Relaxed structures: Amm2 SrNb6O16(010) on P4/nmm SnO(001)

1 cell of SrNb6O16(010) on 4 of SnO(001), with [100] along [100]; the film is strained by +2.6% and −1.6% in the plane and −0.4% along its normal. The learned potential PET-MAD placed the film on the substrate, for up to three pairs of terminations. DFT then relaxed up to 6 Å on each side of the interface, with the rest of the substrate held and the rest of the film rigid, and the same atoms of each slab alone.

The interface (24 Nb, 104 O, 40 Sn and 4 Sr atoms), relaxed in r2SCAN+rVV10:
172
Lattice="3.7972 0 0 0 15.1889 0 0 0 57.6" pbc="T T F"
Sn 3.792 1.901 6.669
Sn 3.792 5.698 6.669
Sn 3.792 9.496 6.669
Sn 3.792 13.293 6.669
O 3.792 0.004 7.831
O 1.893 1.902 7.831
O 3.792 3.801 7.831
O 1.893 5.699 7.831
O 3.792 7.598 7.831
O 1.893 9.496 7.831
O 3.792 11.395 7.831
O 1.893 13.294 7.831
Sn 1.894 0.003 8.983
Sn 1.894 3.801 8.983
Sn 1.894 7.598 8.983
Sn 1.894 11.395 8.983
Sn 0 1.899 11.575
Sn 0 5.696 11.575
Sn 0 9.493 11.575
Sn 0 13.29 11.575
O 0 0 12.727
O 1.899 1.899 12.727
O 0 3.797 12.727
O 1.899 5.696 12.727
O 0 7.594 12.727
O 1.899 9.493 12.727
O 0 11.392 12.727
O 1.899 13.29 12.727
Sn 1.899 0 13.878
Sn 1.899 3.797 13.878
Sn 1.899 7.594 13.878
Sn 1.899 11.392 13.878
Sn 0 1.899 16.346
Sn 0 5.696 16.346
Sn 0 9.493 16.346
Sn 0 13.29 16.346
O 0 0 17.497
O 1.899 1.899 17.497
O 0 3.797 17.497
O 1.899 5.696 17.497
O 0 7.594 17.497
O 1.899 9.493 17.497
O 0 11.392 17.497
O 1.899 13.29 17.497
Sn 1.899 0 18.649
Sn 1.899 3.797 18.649
Sn 1.899 7.594 18.649
Sn 1.899 11.392 18.649
Sn 0 1.899 21.116
Sn 0 5.696 21.116
Sn 0 9.493 21.116
Sn 0 13.29 21.116
O 0 0 22.268
O 1.899 1.899 22.268
O 0 3.797 22.268
O 1.899 5.696 22.268
O 0 7.594 22.268
O 1.899 9.493 22.268
O 0 11.392 22.268
O 1.899 13.29 22.268
Sn 1.899 0 23.42
Sn 1.899 3.797 23.42
Sn 1.899 7.594 23.42
Sn 1.899 11.392 23.42
Sn 0.024 1.854 25.916
Sn 0.022 13.152 25.889
Sn 0.023 5.825 26.16
Sn 0.02 9.624 26.368
O 1.921 13.297 26.862
O 0.025 15.121 27.029
O 1.922 1.789 27.067
O 0.028 3.741 27.108
O 1.921 5.673 27.304
O 0.019 7.672 27.405
O 1.916 9.649 27.533
O 0.022 11.515 27.519
Sn 1.925 15.026 28.083
Sn 1.927 3.724 28.209
Sn 1.92 7.707 28.627
Sn 1.931 11.632 28.642
O 2.011 10.166 30.235
O 0.059 13.918 30.616
O 0.07 2.924 30.74
O 1.967 0.897 30.903
Nb 1.966 14 31.019
Nb 1.972 2.739 31.131
O 1.976 4.924 31.248
Nb 2.006 10.048 32.048
O 1.986 8.099 32.105
O 1.976 12.333 32.094
O 0.097 10.149 32.376
Nb 1.978 6.248 32.499
O 0.08 6.114 32.822
O 1.978 14.608 32.935
O 1.977 2.715 32.997
O 0.083 1.198 34.072
Nb 1.982 0.871 34.221
O 1.994 10.844 34.167
Nb 2.006 12.76 34.178
O 0.083 13.082 34.223
Sr 0.077 3.856 34.373
O 1.977 5.464 34.369
O 1.988 2.466 35.547
O 1.984 14.705 35.512
O 1.974 8.209 35.677
O 0.076 6.015 36.035
Nb 1.972 6.429 36.087
O 0.069 10.047 36.106
Nb 1.911 10.24 36.179
O 1.97 12.26 36.22
Nb 1.9 2.645 37.434
O 1.97 4.67 37.4
O 0.066 2.46 37.512
Nb 1.979 14.03 37.524
O 0.079 13.619 37.574
O 1.975 0.629 37.87
O 1.985 7.095 38.092
O 1.988 10.2 38.076
O 2.009 3.253 39.376
Nb 2.019 5.261 39.376
O 0.086 5.525 39.376
Nb 1.989 8.506 39.374
O 0.087 8.842 39.378
Sr 0.078 11.488 39.37
O 1.976 13.218 39.372
O 1.986 7.091 40.657
O 1.987 10.208 40.673
O 1.973 0.622 40.877
O 0.069 2.452 41.241
O 0.076 13.609 41.171
Nb 1.972 14.024 41.222
Nb 1.911 2.645 41.314
O 1.97 4.666 41.355
O 1.97 12.265 42.535
O 0.066 10.054 42.647
Nb 1.9 10.24 42.569
O 0.079 6.025 42.709
Nb 1.979 6.436 42.659
O 1.975 8.224 43.005
O 1.988 2.606 43.212
O 1.985 14.69 43.227
Nb 1.989 0.911 44.509
O 0.087 1.247 44.513
Sr 0.078 3.893 44.505
O 1.976 5.624 44.508
O 2.009 10.848 44.511
Nb 2.019 12.856 44.511
O 0.086 13.119 44.511
O 1.984 14.675 45.747
O 1.982 2.531 45.865
O 1.979 8.372 45.877
O 0.079 6.279 46.19
Nb 1.981 6.526 46.259
Nb 1.961 10.222 46.429
O 1.979 12.264 46.52
O 0.078 10.3 46.626
O 1.977 4.907 47.48
O 0.076 13.858 47.61
O 0.071 2.857 47.733
Nb 1.931 2.598 47.799
Nb 1.972 14.106 47.794
O 1.967 0.764 48.279
O 1.98 7.284 48.274
O 1.982 10.061 48.407
Sr 0.079 11.566 48.903
O 1.978 13.038 49.293
Nb 1.987 5.305 49.388
O 1.983 3.48 49.62
O 0.086 5.517 49.617
Nb 1.98 8.416 49.732
O 0.085 9.024 50.105
O 1.988 6.935 50.781

The strained slab of Amm2 SrNb6O16(010) alone (24 Nb, 64 O and 4 Sr atoms), relaxed in r2SCAN+rVV10:
92
Lattice="3.7972 0 0 0 15.1889 0 0 0 34.56" pbc="T T F"
O 2.004 10.371 7.022
O 0.103 2.698 7.347
O 2.001 0.688 7.505
O 0.102 13.791 7.473
Nb 2.002 2.796 7.832
O 2 4.696 7.788
Nb 2.004 14.091 7.942
Nb 2.004 10.144 8.707
O 2.002 7.868 8.799
O 2.002 12.3 9.043
O 0.106 9.932 9.131
Nb 2 6.132 9.162
O 0.101 5.71 9.36
O 2.003 2.633 9.654
O 2.006 14.677 9.78
O 0.106 1.255 10.961
Nb 2.016 12.696 11.025
Nb 2.006 0.892 11.124
O 1.998 5.579 11.12
O 2.013 10.814 11.063
O 0.107 13.106 11.089
Sr 0.099 3.902 11.176
O 2.006 2.549 12.357
O 2.006 14.742 12.377
O 1.994 8.199 12.566
O 0.097 6.015 12.883
Nb 1.992 6.43 12.935
O 0.09 10.047 12.953
Nb 1.932 10.24 13.027
O 1.99 12.26 13.067
O 1.99 4.671 14.247
Nb 1.92 2.646 14.282
O 0.087 2.46 14.359
O 0.1 13.62 14.421
Nb 1.999 14.03 14.371
O 1.995 0.63 14.718
O 2.005 7.096 14.94
O 2.008 10.2 14.924
O 2.029 3.254 16.223
Nb 2.039 5.261 16.224
O 0.106 5.525 16.223
Nb 2.01 8.506 16.221
O 0.107 8.842 16.225
Sr 0.098 11.488 16.217
O 1.997 13.218 16.22
O 2.006 7.091 17.505
O 2.007 10.208 17.521
O 1.994 0.622 17.725
O 0.097 13.61 18.018
O 0.09 2.453 18.088
Nb 1.992 14.024 18.07
Nb 1.932 2.646 18.162
O 1.99 4.666 18.202
Nb 1.92 10.24 19.417
O 1.99 12.265 19.382
Nb 1.999 6.436 19.506
O 0.087 10.055 19.494
O 0.1 6.025 19.556
O 1.995 8.224 19.853
O 2.008 2.606 20.059
O 2.005 14.69 20.075
Nb 2.01 0.912 21.356
O 0.107 1.248 21.36
Sr 0.098 3.894 21.352
O 1.997 5.624 21.355
O 2.029 10.848 21.358
Nb 2.039 12.856 21.359
O 0.106 13.12 21.358
O 2.004 14.675 22.595
O 2.003 2.531 22.712
O 1.999 8.373 22.725
O 0.1 6.279 23.037
Nb 2.002 6.527 23.106
Nb 1.982 10.222 23.276
O 1.999 12.264 23.367
O 0.099 10.301 23.473
O 1.998 4.908 24.327
O 0.097 13.858 24.458
Nb 1.952 2.598 24.646
O 0.091 2.857 24.58
Nb 1.992 14.106 24.642
O 1.988 0.764 25.127
O 2.001 7.284 25.122
O 2.003 10.062 25.254
Sr 0.099 11.566 25.75
O 1.999 13.038 26.141
Nb 2.007 5.306 26.235
O 2.003 3.481 26.467
O 0.107 5.517 26.465
Nb 2 8.416 26.58
O 0.106 9.024 26.952
O 2.008 6.935 27.628

The interface (24 Nb, 104 O, 40 Sn and 4 Sr atoms), relaxed in r2SCAN+rVV10:
172
Lattice="3.7972 0 0 0 15.1889 0 0 0 57.6" pbc="T T F"
Sn 3.792 1.901 6.636
Sn 3.792 5.698 6.636
Sn 3.792 9.496 6.636
Sn 3.792 13.293 6.636
O 3.792 0.004 7.798
O 1.893 1.902 7.798
O 3.792 3.801 7.798
O 1.893 5.699 7.798
O 3.792 7.598 7.798
O 1.893 9.496 7.798
O 3.792 11.395 7.798
O 1.893 13.294 7.798
Sn 1.894 0.003 8.95
Sn 1.894 3.801 8.95
Sn 1.894 7.598 8.95
Sn 1.894 11.395 8.95
Sn 0 1.899 11.542
Sn 0 5.696 11.542
Sn 0 9.493 11.542
Sn 0 13.29 11.542
O 0 0 12.693
O 1.899 1.899 12.693
O 0 3.797 12.693
O 1.899 5.696 12.693
O 0 7.594 12.693
O 1.899 9.493 12.693
O 0 11.392 12.693
O 1.899 13.29 12.693
Sn 1.899 0 13.845
Sn 1.899 3.797 13.845
Sn 1.899 7.594 13.845
Sn 1.899 11.392 13.845
Sn 0 1.899 16.312
Sn 0 5.696 16.312
Sn 0 9.493 16.312
Sn 0 13.29 16.312
O 0 0 17.464
O 1.899 1.899 17.464
O 0 3.797 17.464
O 1.899 5.696 17.464
O 0 7.594 17.464
O 1.899 9.493 17.464
O 0 11.392 17.464
O 1.899 13.29 17.464
Sn 1.899 0 18.616
Sn 1.899 3.797 18.616
Sn 1.899 7.594 18.616
Sn 1.899 11.392 18.616
Sn 0 1.899 21.083
Sn 0 5.696 21.083
Sn 0 9.493 21.083
Sn 0 13.29 21.083
O 0 0 22.235
O 1.899 1.899 22.235
O 0 3.797 22.235
O 1.899 5.696 22.235
O 0 7.594 22.235
O 1.899 9.493 22.235
O 0 11.392 22.235
O 1.899 13.29 22.235
Sn 1.899 0 23.386
Sn 1.899 3.797 23.386
Sn 1.899 7.594 23.386
Sn 1.899 11.392 23.386
Sn 3.759 13.338 25.779
Sn 3.775 1.937 25.912
Sn 3.77 5.686 25.925
Sn 3.753 9.503 25.959
O 1.862 13.348 26.88
O 3.773 0.001 27.007
O 3.739 11.469 27.017
O 1.874 1.882 27.07
O 3.772 3.791 27.083
O 1.87 5.674 27.055
O 3.762 7.613 27.069
O 1.861 9.56 27.146
Sn 1.831 11.524 28.125
Sn 1.877 15.166 28.137
Sn 1.866 7.582 28.25
Sn 1.873 3.807 28.267
O 1.413 9.607 30.261
O 3.38 11.675 31.022
Nb 1.476 11.118 31.318
O 1.429 6.12 31.411
O 3.343 8.177 31.383
Nb 1.456 7.96 31.632
O 1.426 0.553 31.734
Sr 3.331 14.242 31.989
O 1.447 12.755 32.614
O 1.411 3.438 32.77
O 1.471 9.948 32.764
Nb 1.422 1.582 33.254
Nb 1.368 5.272 33.25
O 3.311 5.53 33.308
O 3.324 1.32 33.443
O 1.426 7.558 33.536
O 3.334 13.002 34.392
O 1.43 14.953 34.53
Nb 1.426 12.93 34.597
O 3.328 8.924 34.826
Nb 1.424 9.21 34.759
O 1.426 11.051 35.132
O 1.431 5.21 35.182
O 1.433 2.169 35.299
Nb 1.469 0.355 36.532
O 3.333 0.618 36.531
Nb 1.439 3.599 36.529
O 3.334 3.935 36.533
Sr 3.325 6.582 36.525
O 1.426 8.312 36.528
O 1.458 13.536 36.531
O 1.436 2.185 37.813
O 1.437 5.302 37.829
O 1.423 10.904 38.033
O 3.323 8.703 38.326
Nb 1.422 9.117 38.378
O 3.317 12.735 38.396
Nb 1.361 12.928 38.47
O 1.419 14.948 38.51
Nb 1.35 5.333 39.725
O 1.419 7.358 39.691
Nb 1.429 1.529 39.814
O 3.314 5.148 39.802
O 3.326 1.118 39.864
O 1.425 3.317 40.161
O 1.435 9.783 40.383
O 1.438 12.888 40.367
O 1.426 0.717 41.663
O 1.458 5.941 41.666
Nb 1.469 7.949 41.667
O 3.333 8.213 41.666
Nb 1.439 11.194 41.664
O 3.334 11.53 41.669
Sr 3.325 14.176 41.661
O 1.436 9.779 42.948
O 1.437 12.896 42.964
O 1.423 3.31 43.168
O 3.323 1.108 43.461
Nb 1.422 1.523 43.513
O 3.317 5.14 43.532
Nb 1.361 5.333 43.605
O 1.419 7.354 43.645
O 1.419 14.953 44.826
Nb 1.429 9.123 44.95
O 3.314 12.742 44.937
Nb 1.35 12.928 44.86
O 3.326 8.713 44.999
O 1.425 10.912 45.296
O 1.439 2.267 45.508
O 1.436 5.265 45.535
Nb 1.444 3.607 46.731
Sr 3.328 6.615 46.69
O 3.334 0.557 46.83
O 1.429 8.295 46.767
Nb 1.449 0.132 46.91
O 3.335 3.954 46.927
O 1.444 13.473 46.851
O 1.433 2.205 48.115
O 1.436 5.394 48.226
O 3.328 8.386 48.533
Nb 1.432 8.818 48.734
O 3.336 12.653 48.838
O 1.437 14.986 48.906
O 1.433 10.556 49.094
Nb 1.436 12.829 49.274
Nb 1.43 1.673 49.924
Nb 1.436 5.529 50.042
O 1.432 7.441 50.15
O 3.336 1.367 50.404
O 1.436 3.455 50.425
O 3.334 5.445 50.532
O 1.434 13.004 50.962

The strained slab of Amm2 SrNb6O16(010) alone (24 Nb, 64 O and 4 Sr atoms), relaxed in r2SCAN+rVV10:
92
Lattice="3.7972 0 0 0 15.1889 0 0 0 34.56" pbc="T T F"
O 1.358 9.693 6.915
O 3.26 11.769 7.615
Nb 1.361 11.159 7.976
O 1.356 6.231 8.072
O 3.253 8.284 8.085
Nb 1.349 8.053 8.307
O 1.363 0.599 8.415
Sr 3.26 14.3 8.76
O 1.364 12.805 9.308
O 1.37 3.512 9.441
O 1.357 10.021 9.432
Nb 1.361 1.651 9.918
Nb 1.401 5.347 9.908
O 3.267 5.608 9.969
O 3.262 1.401 10.118
O 1.361 7.63 10.217
O 3.261 13.061 11.092
O 1.363 15.01 11.196
Nb 1.351 12.969 11.276
Nb 1.366 9.258 11.434
O 3.259 8.992 11.508
O 1.36 5.264 11.843
O 1.363 11.101 11.812
O 1.366 2.226 11.97
Nb 1.4 0.41 13.202
O 3.264 0.673 13.201
Nb 1.37 3.655 13.199
O 3.264 3.99 13.203
Sr 3.256 6.637 13.195
O 1.357 8.367 13.198
O 1.389 13.591 13.201
O 1.367 2.24 14.483
O 1.368 5.357 14.499
O 1.354 10.959 14.703
O 3.254 8.758 14.996
Nb 1.352 9.173 15.048
O 3.247 12.79 15.066
Nb 1.292 12.983 15.14
O 1.35 15.003 15.18
Nb 1.28 5.388 16.395
O 1.35 7.414 16.36
O 3.257 1.174 16.534
Nb 1.359 1.584 16.484
O 3.244 5.203 16.472
O 1.356 3.373 16.831
O 1.368 12.943 17.037
O 1.365 9.838 17.053
O 1.357 0.772 18.333
O 1.389 5.997 18.336
Nb 1.4 8.004 18.337
O 3.264 8.268 18.336
Nb 1.37 11.249 18.334
O 3.264 11.585 18.338
Sr 3.256 14.231 18.331
O 1.367 9.834 19.618
O 1.368 12.951 19.634
O 1.354 3.365 19.838
O 3.254 1.163 20.131
Nb 1.352 1.578 20.183
O 3.247 5.196 20.201
Nb 1.292 5.388 20.275
O 1.35 7.409 20.315
Nb 1.28 12.983 21.53
O 1.35 15.008 21.496
Nb 1.359 9.179 21.619
O 3.244 12.797 21.607
O 3.257 8.768 21.669
O 1.356 10.967 21.966
O 1.37 2.323 22.178
O 1.367 5.321 22.205
Nb 1.374 3.662 23.401
Sr 3.259 6.67 23.36
O 1.36 8.35 23.437
O 3.265 0.612 23.5
O 1.374 13.528 23.521
Nb 1.38 0.187 23.58
O 3.266 4.01 23.597
O 1.363 2.261 24.785
O 1.366 5.449 24.896
O 3.259 8.441 25.203
Nb 1.362 8.873 25.404
O 3.267 12.708 25.508
O 1.368 15.042 25.575
O 1.364 10.611 25.764
Nb 1.366 12.885 25.944
Nb 1.361 1.728 26.594
Nb 1.367 5.584 26.712
O 1.363 7.496 26.82
O 3.267 1.422 27.074
O 1.367 3.51 27.095
O 3.265 5.5 27.202
O 1.365 13.059 27.632
